Relaxed structures from a DFT study of a Si dangling bond (backed by two Si and one O) near the interface of La-doped HfO2/SiO2 on Si(001)

They can include metastable forms and reference structures, such as a clean host or a free molecule. Learned potentials proposed many of the starting structures, and made any amorphous part.

A periodic cell (H7Hf58La8O256Si244, charge +1), relaxed in HSE06:
573
Lattice="10.8885 10.8885 0 -10.8885 10.8885 0 -0.2157 0.2866 38.3443" pbc="T T T"
Si -3.543 12.389 0.155
Si 7.346 12.389 0.155
Si -4.465 6.604 0.334
Si 6.424 6.604 0.334
Si -7.339 9.474 0.293
Si 3.549 9.475 0.292
Si -1.644 3.967 0.466
Si 4.296 4.355 0.525
Si 1.631 7.021 0.466
Si -0.959 10.038 0.522
Si 9.928 10.038 0.522
Si -1.643 14.855 0.465
Si 4.295 15.243 0.525
Si 1.631 17.909 0.466
Si 0.675 0.953 0.625
Si 0.675 11.842 0.625
Si -5.58 8.324 1.528
Si 5.309 8.325 1.528
Si -5.358 13.516 1.504
Si 5.53 13.516 1.503
Si -2.876 5.509 1.708
Si -0.016 8.217 1.669
Si -2.875 16.398 1.707
Si -0.016 19.105 1.67
Si -0.141 2.78 1.827
Si -8.39 10.929 1.778
Si 2.499 10.929 1.777
Si -2.653 10.983 1.811
Si 8.235 10.982 1.811
Si -0.141 13.668 1.826
Si 2.764 5.527 1.858
Si 2.764 16.415 1.858
Si -6.854 12.307 2.933
Si 4.034 12.306 2.933
Si -1.45 6.879 2.989
Si -4.17 9.596 2.959
Si 6.718 9.596 2.959
Si -4.161 14.944 3.036
Si 6.727 14.944 3.036
Si -1.45 17.766 2.99
Si 1.31 4.144 3.078
Si -6.813 6.98 3.106
Si 4.075 6.982 3.106
Si 1.31 15.032 3.079
Si 1.257 9.538 3.17
Si 1.257 20.426 3.171
Si -1.454 1.486 3.252
Si -1.453 12.374 3.252
Si -5.531 10.949 4.348
Si 5.358 10.949 4.348
Si 2.694 2.765 4.377
Si -5.491 5.498 4.382
Si -0.088 5.523 4.384
Si 5.399 5.5 4.381
Si -2.808 8.235 4.354
Si 8.08 8.235 4.354
Si 2.694 13.653 4.378
Si -0.087 16.411 4.385
Si 2.663 8.231 4.495
Si -0.074 10.945 4.496
Si 10.814 10.945 4.496
Si -2.844 13.709 4.527
Si 8.044 13.709 4.527
Si 2.663 19.119 4.495
Si 4.012 4.16 5.74
Si -4.123 6.852 5.745
Si 6.765 6.852 5.747
Si 4.011 15.046 5.743
Si 1.333 1.42 5.786
Si -1.429 4.186 5.793
Si 1.273 6.854 5.784
Si -6.856 9.616 5.781
Si -1.468 9.577 5.772
Si 4.031 9.617 5.782
Si 9.42 9.576 5.772
Si -4.209 12.296 5.787
Si 1.333 12.308 5.787
Si 6.677 12.296 5.788
Si -1.427 15.073 5.794
Si 1.274 17.741 5.784
Si -0.064 2.796 7.114
Si 2.643 5.489 7.118
Si -5.499 8.219 7.102
Si -0.083 8.236 7.129
Si 5.389 8.222 7.104
Si -2.817 10.938 7.122
Si 8.073 10.94 7.121
Si -5.547 13.687 7.13
Si -0.063 13.683 7.117
Si 5.342 13.686 7.135
Si 2.644 16.378 7.122
Si -0.08 19.126 7.127
Si -2.778 5.531 7.156
Si -8.211 10.953 7.158
Si 2.677 10.954 7.162
Si -2.775 16.42 7.157
Si 1.288 4.143 8.482
Si -1.424 6.894 8.506
Si 4.014 6.863 8.459
Si -4.156 9.58 8.48
Si 1.292 9.587 8.496
Si 6.731 9.586 8.481
Si -6.884 12.332 8.511
Si -1.442 12.308 8.46
Si 4.001 12.332 8.518
Si 9.445 12.311 8.459
Si -4.155 15.034 8.479
Si 1.291 15.028 8.486
Si 6.73 15.037 8.482
Si 4.018 17.748 8.461
Si -1.417 17.78 8.505
Si 1.296 20.473 8.494
Si -0.054 0.1 9.827
Si -0.059 5.517 9.831
Si 5.37 5.51 9.833
Si 2.656 8.198 9.845
Si 8.103 8.253 9.842
Si -5.496 10.964 9.829
Si -0.058 10.984 9.835
Si 5.401 10.973 9.839
Si -2.825 13.639 9.837
Si 8.065 13.645 9.836
Si -0.045 16.415 9.836
Si 5.371 16.4 9.843
Si 2.665 19.091 9.842
Si 2.614 2.778 9.855
Si -2.798 8.242 9.85
Si 2.62 13.672 9.866
Si -1.427 4.124 11.123
Si 4.022 9.611 11.147
Si -1.411 15 11.114
Si 1.303 6.836 11.232
Si -4.148 6.87 11.203
Si -6.853 9.603 11.151
Si -1.439 9.639 11.162
Si 9.458 9.647 11.16
Si -6.889 15.019 11.168
Si 4.002 15.021 11.184
Si 1.329 17.72 11.237
Si -4.143 17.763 11.182
Si 1.272 1.444 11.256
Si -4.185 12.302 11.262
Si 1.272 12.332 11.256
Si 6.699 12.325 11.271
Si -2.787 5.425 12.48
Si -5.499 8.279 12.529
Si -0.087 8.271 12.485
Si 5.423 8.303 12.515
Si -8.181 10.95 12.533
Si 2.708 10.956 12.546
Si -2.756 16.345 12.46
Si -0.054 19.176 12.466
Si -0.124 2.843 12.583
Si 2.645 5.388 12.587
Si -2.761 10.964 12.595
Si 8.145 10.993 12.578
Si -5.652 13.64 12.601
Si -0.115 13.734 12.594
Si 5.261 13.675 12.63
Si 2.681 16.305 12.613
Si -1.364 17.718 13.736
Si -1.409 6.817 13.75
Si -6.835 6.876 13.845
Si 3.954 6.931 13.786
Si -9.584 9.636 13.84
Si 1.277 9.646 13.83
Si -4.131 14.939 13.827
Si -4.122 9.602 13.938
Si 6.781 9.644 13.928
Si 6.696 15.038 13.891
Si -1.464 1.514 13.99
Si -1.457 12.382 13.978
Si 1.291 4.047 14.055
Si -6.99 12.295 14.089
Si 3.904 12.311 14.087
Si 1.309 14.943 14.052
Si -5.114 16.804 14.735
Si -2.889 18.859 15.045
Si 0.226 5.839 15.125
Si -2.955 7.908 15.091
Si 2.436 8.092 15.13
Si -10.578 11.348 15.076
Si 0.315 11.357 15.09
Si 0.25 16.728 15.133
Si 2.488 18.942 15.103
Si -5.259 5.784 15.187
Si -5.27 11.173 15.275
Si 5.618 11.197 15.281
Si -3.087 13.468 15.345
Si 7.767 13.515 15.32
Si -8.907 13.052 15.416
Si 1.988 13.062 15.419
O 1.355 6.953 15.543
O -4.085 17.771 15.506
O 1.361 17.848 15.549
O -4.101 6.873 15.636
O -4.194 12.33 15.744
O 6.697 12.339 15.749
O -2.023 8.368 16.351
H -0.104 10.846 16.41
H 5.022 16.104 16.416
O -2.02 19.26 16.353
H -0.1 21.736 16.404
O -7.708 8.596 16.471
O 3.176 8.599 16.477
O -0.391 5.42 16.562
O -5.832 10.464 16.629
O 5.062 10.454 16.621
O -0.398 16.316 16.56
O -2.677 3.427 16.67
O -2.672 14.309 16.669
O 2.027 2.349 17.076
O 2.027 13.244 17.08
Si -7.088 9.776 17.37
Si 3.805 9.784 17.372
O -8.226 10.846 17.672
O 2.668 10.855 17.667
Si -1.973 8.307 17.952
Si -1.978 19.2 17.957
Si -0.363 5.623 18.147
Si -0.366 16.52 18.146
Si -2.757 3.969 18.193
Si -2.765 14.863 18.192
Si -8.974 12.136 18.308
Si 1.918 12.142 18.311
O -3.675 16.2 18.315
O -3.648 5.313 18.355
O -1.433 9.732 18.427
O 9.437 9.736 18.437
O -0.997 7.098 18.537
O -3.446 7.973 18.505
O 7.428 7.962 18.476
O -1.002 17.995 18.537
O 0.371 0.8 18.588
O 0.376 11.69 18.589
O -1.271 4.405 18.694
O -1.287 15.311 18.694
O 1.115 5.593 18.788
O -6.572 9.153 18.766
O 4.317 9.154 18.764
O 1.108 16.484 18.791
O -5.688 6.709 19.087
O 5.19 6.71 19.074
O -3.398 13.694 19.076
O 7.496 13.688 19.078
Si -4.07 6.633 19.201
Si -4.08 17.515 19.187
Si -0.566 10.669 19.43
Si 10.317 10.673 19.433
O -8.322 12.571 19.711
O 2.571 12.571 19.714
Si -6.608 7.855 19.758
Si 4.277 7.857 19.758
O -5.183 11.889 19.891
O 5.706 11.887 19.895
O 2.81 7.216 20.017
O 2.811 18.103 20.016
O 3.218 4.662 20.137
Si 2.055 5.776 20.095
O 3.213 15.547 20.137
Si 2.054 16.665 20.095
O 0.344 9.565 20.237
O 0.337 20.455 20.238
Si -4.331 13.181 20.288
Si 6.559 13.181 20.287
O -1.513 11.457 20.431
O 9.375 11.463 20.437
O -3.595 6.67 20.74
O -5.288 14.472 20.682
O 5.6 14.471 20.681
O -3.593 17.544 20.72
O -7.999 9.871 20.868
O 2.895 9.863 20.868
O -5.769 8.476 21.02
O 5.126 8.474 21.014
Hf -6.13 10.606 21.076
Hf 4.76 10.608 21.082
O 0.588 3.105 21.262
O 0.586 13.994 21.26
Si -6.617 15.185 21.315
Si 4.27 15.185 21.313
O 1.062 5.667 21.395
O 1.06 16.557 21.396
La -0.945 7.416 21.515
Si -9.466 9.775 21.474
Si 1.427 9.773 21.473
La -0.947 18.304 21.518
O -1.388 5.015 21.587
O -3.421 13 21.616
O 7.464 13 21.621
O -1.39 15.902 21.588
O -2.4 9.183 21.663
O 8.483 9.184 21.656
Hf -8.767 12.842 21.671
Hf 2.121 12.845 21.674
Si 0.052 4.419 21.981
Si 0.051 15.308 21.981
O 4.916 5.569 22.071
Hf -2.51 11.178 22.117
Hf 8.376 11.18 22.12
O 4.913 16.459 22.068
O -9.804 11.185 22.216
O 1.089 11.183 22.213
Hf -4.095 8.313 22.339
Hf 6.793 8.314 22.339
O -4.546 10.413 22.333
O 6.34 10.413 22.342
O 1.092 8.542 22.416
O -6.967 11.813 22.35
O 3.918 11.812 22.353
O -7.423 14.294 22.379
O 3.468 14.294 22.38
O 1.088 19.431 22.416
La -3.559 4.63 22.456
La -3.559 15.512 22.462
O -3.053 17.7 23.144
O -3.058 6.811 23.155
O 0.022 4.164 23.563
O -1.253 11.462 23.555
O 9.633 11.459 23.558
O 0.022 15.051 23.563
O 2.655 6.813 23.687
O 2.655 17.704 23.686
O -0.668 7.456 23.773
O -5.591 8.128 23.83
O 5.295 8.129 23.828
O -0.668 18.343 23.774
Hf 4.492 6.364 23.924
O -8.929 12.865 23.915
O 1.956 12.866 23.915
Hf 4.492 17.252 23.922
O -5.101 13.395 24.1
O 5.789 13.378 24.108
Hf -6.894 12.625 24.24
Hf 3.992 12.623 24.244
O -3.331 9.114 24.344
O 7.556 9.11 24.342
O -4.712 5.107 24.427
Hf 1.169 7.871 24.437
O -4.704 16.006 24.433
Hf 1.169 18.76 24.438
Hf 0.472 0.806 24.545
Hf 0.471 11.695 24.547
Hf -2.241 7.486 24.989
O -9.539 9.919 24.952
O 1.348 9.918 24.952
O -6.709 10.788 25.033
O 4.175 10.785 25.035
Hf -2.243 18.371 24.988
Hf -5.015 9.707 25.303
Hf 5.872 9.708 25.301
O 0.801 6.049 25.444
O 0.802 16.936 25.444
Hf -0.168 4.304 25.529
Hf -0.167 15.191 25.53
O -1.884 5.493 25.586
O -1.884 16.38 25.585
O -0.493 2.158 25.745
O -0.494 13.047 25.746
Hf -4.876 14.535 25.771
Hf 6.013 14.529 25.77
O 4.179 5.88 25.863
O 4.178 16.774 25.862
O -6.666 13.567 26.191
O 4.219 13.569 26.192
O 2.237 7.943 26.296
O -1.068 8.485 26.269
O 2.235 18.832 26.297
O -1.071 19.372 26.266
O -3.166 13.862 26.413
O 7.725 13.862 26.414
O -6.086 8.656 26.594
O 4.805 8.654 26.592
Hf -8.115 9.878 26.579
Hf 2.772 9.878 26.578
O -4.219 10.878 26.679
O 6.669 10.878 26.677
O -8.955 11.77 26.706
O 1.933 11.771 26.704
O 1.521 4.022 26.807
Hf 2.317 5.951 26.79
O -3.471 7.391 26.82
O 1.521 14.911 26.808
Hf 2.317 16.84 26.79
O -3.471 18.278 26.82
O -4.57 5.031 27.331
O -4.569 15.919 27.335
Hf -5.495 6.847 27.366
Hf 5.394 6.846 27.366
Hf -1.712 1.982 27.453
O -1.005 4.095 27.541
Hf -2.589 5.447 27.545
Hf -1.714 12.871 27.454
O -1.005 14.984 27.541
Hf -2.588 16.336 27.546
O -1.203 10.914 27.771
O 9.686 10.913 27.77
Hf -7.676 12.856 27.842
Hf 3.211 12.856 27.843
Hf -1.882 8.794 28.029
O -6.815 10.877 27.972
O 4.072 10.876 27.971
Hf -1.882 19.683 28.028
O 3.79 5.959 28.3
O 3.791 16.847 28.3
O 1.084 6.143 28.414
O -9.163 9.566 28.437
O 1.724 9.567 28.437
O 1.084 17.032 28.414
Hf -4.732 11.224 28.561
Hf 6.156 11.223 28.56
O -1.663 6.808 28.701
O -1.662 17.697 28.7
O -0.132 2.141 28.81
Hf 0.685 4.061 28.806
O -0.132 13.03 28.811
Hf 0.685 14.949 28.806
O -3.278 12.673 28.954
O 7.61 12.672 28.953
O -3.475 9.598 29.058
O 7.413 9.598 29.057
O -5.85 12.997 29.076
O 5.038 12.997 29.076
O 2.519 3.375 29.152
Hf -10.538 11.06 29.19
Hf 0.349 11.061 29.191
O 2.519 14.263 29.153
O -5.114 7.216 29.313
O 5.774 7.217 29.313
O -2.867 4.647 29.433
O -2.866 15.536 29.434
O -0.536 9.16 29.513
O -0.536 20.049 29.511
O -8.616 11.808 29.59
O 2.272 11.808 29.589
Hf 1.148 7.737 29.718
Hf 1.149 18.625 29.718
O -7.683 8.01 29.846
O 3.205 8.011 29.846
Hf -7.639 10.034 29.986
Hf 3.249 10.034 29.986
Hf -4.19 14.181 30.148
Hf 6.698 14.18 30.148
Hf 4.126 6.167 30.25
O -5.631 10.198 30.168
O 5.257 10.198 30.167
Hf 4.126 17.055 30.25
O -5.791 15.311 30.529
O 5.097 15.31 30.528
O -0.05 4.632 30.659
Hf -4.425 8.612 30.655
Hf 6.463 8.613 30.655
O -0.05 15.521 30.659
Hf -1.801 5.891 30.811
Hf -1.801 16.78 30.812
O 2.176 5.767 30.851
O -2.78 7.614 30.917
O 2.176 16.656 30.852
O -2.78 18.503 30.916
O -0.171 7.139 31.031
O -0.171 18.029 31.031
O -0.095 0.536 31.189
O 1.494 9.254 31.209
O -0.096 11.424 31.189
La -7.311 13.244 31.159
La 3.577 13.244 31.159
O 1.494 20.142 31.209
O -4.793 12.901 31.665
O 6.096 12.9 31.665
O 1.181 2.9 31.764
O -3.028 4.268 31.844
Si 1.333 4.673 31.811
O -5.78 7.421 31.766
O 5.108 7.421 31.766
O 1.181 13.788 31.764
O -3.029 15.158 31.845
Si 1.333 15.562 31.811
O -7.543 10.897 31.871
O 3.345 10.897 31.871
La -1.119 8.944 32.01
La -1.119 19.834 32.009
Si 0.049 1.792 32.201
Si 0.049 12.681 32.202
O -1.443 2.351 32.319
O -1.443 13.239 32.319
O -3.626 9.581 32.482
O 7.262 9.581 32.482
O 2.941 4.297 32.563
O 2.941 15.186 32.564
O -1.622 6.555 32.942
O -1.622 17.444 32.942
Si -2.412 3.396 33.069
Hf -8.597 9.704 33.073
Hf 2.291 9.704 33.072
Si -2.412 14.286 33.07
O 0.651 5.224 33.159
O 0.651 16.114 33.159
Si -6.258 7.433 33.331
Si 4.63 7.434 33.331
Si -4.862 12.854 33.287
Si 6.026 12.854 33.287
O -7.781 7.944 33.374
O 3.107 7.944 33.374
O -6.071 13.92 33.632
O 4.818 13.92 33.632
O 0.519 1.326 33.705
O 0.519 12.215 33.705
Si 3.973 4.446 33.796
O 4.784 5.862 33.768
O -5.104 11.345 33.814
O 5.784 11.344 33.814
Si 3.974 15.334 33.796
O 4.785 16.75 33.768
Si -0.748 5.611 33.88
O 0.3 9.725 33.883
Si -4.403 9.856 33.885
Si 6.485 9.856 33.885
O -3.512 13.455 33.911
O 7.376 13.454 33.911
Si -0.748 16.5 33.88
O 0.3 20.613 33.883
O -1.583 4.242 34.144
O -5.379 8.56 34.109
O 5.51 8.56 34.109
O -1.582 15.131 34.144
O -7.832 10.676 34.633
O 3.056 10.676 34.632
Si -10.843 11.076 34.786
Si 0.046 11.077 34.786
O 3.258 4.437 35.214
O -3.496 9.882 35.242
O 7.393 9.882 35.242
O 3.259 15.326 35.215
O -0.378 6.186 35.338
O -1.462 11.405 35.278
O 9.427 11.405 35.279
O -0.378 17.075 35.338
Si -8.274 11.292 36.026
Si 2.615 11.293 36.025
O -9.892 10.999 36.094
O 0.997 10.999 36.093
O -8.147 12.906 36.064
O 2.742 12.907 36.063
Si 2.504 3.58 36.335
Si -2.642 10.811 36.252
Si 8.246 10.811 36.252
Si 2.504 14.469 36.335
O 0.961 4.074 36.357
O 0.961 14.963 36.355
Si 0.092 5.413 36.67
Si 0.093 16.302 36.67
O -3.631 11.864 37.043
O 7.257 11.864 37.043
O -7.421 10.631 37.252
O 3.468 10.632 37.251
H -4.047 7.413 37.443
H 6.842 7.413 37.442
O -1.851 9.959 37.392
O 9.037 9.959 37.392
O -1.196 4.98 37.525
O 0.938 6.493 37.5
O -1.196 15.868 37.525
O 0.938 17.382 37.501
H 0.803 1.793 37.654
O 3.167 3.935 37.744
H 0.804 12.683 37.653
O 3.166 14.823 37.744
O -2.875 3.121 38.217
O 5.097 5.755 38.219
O 2.414 8.47 38.247
O -2.875 14.01 38.217
O 5.097 16.643 38.22
O 2.413 19.358 38.248
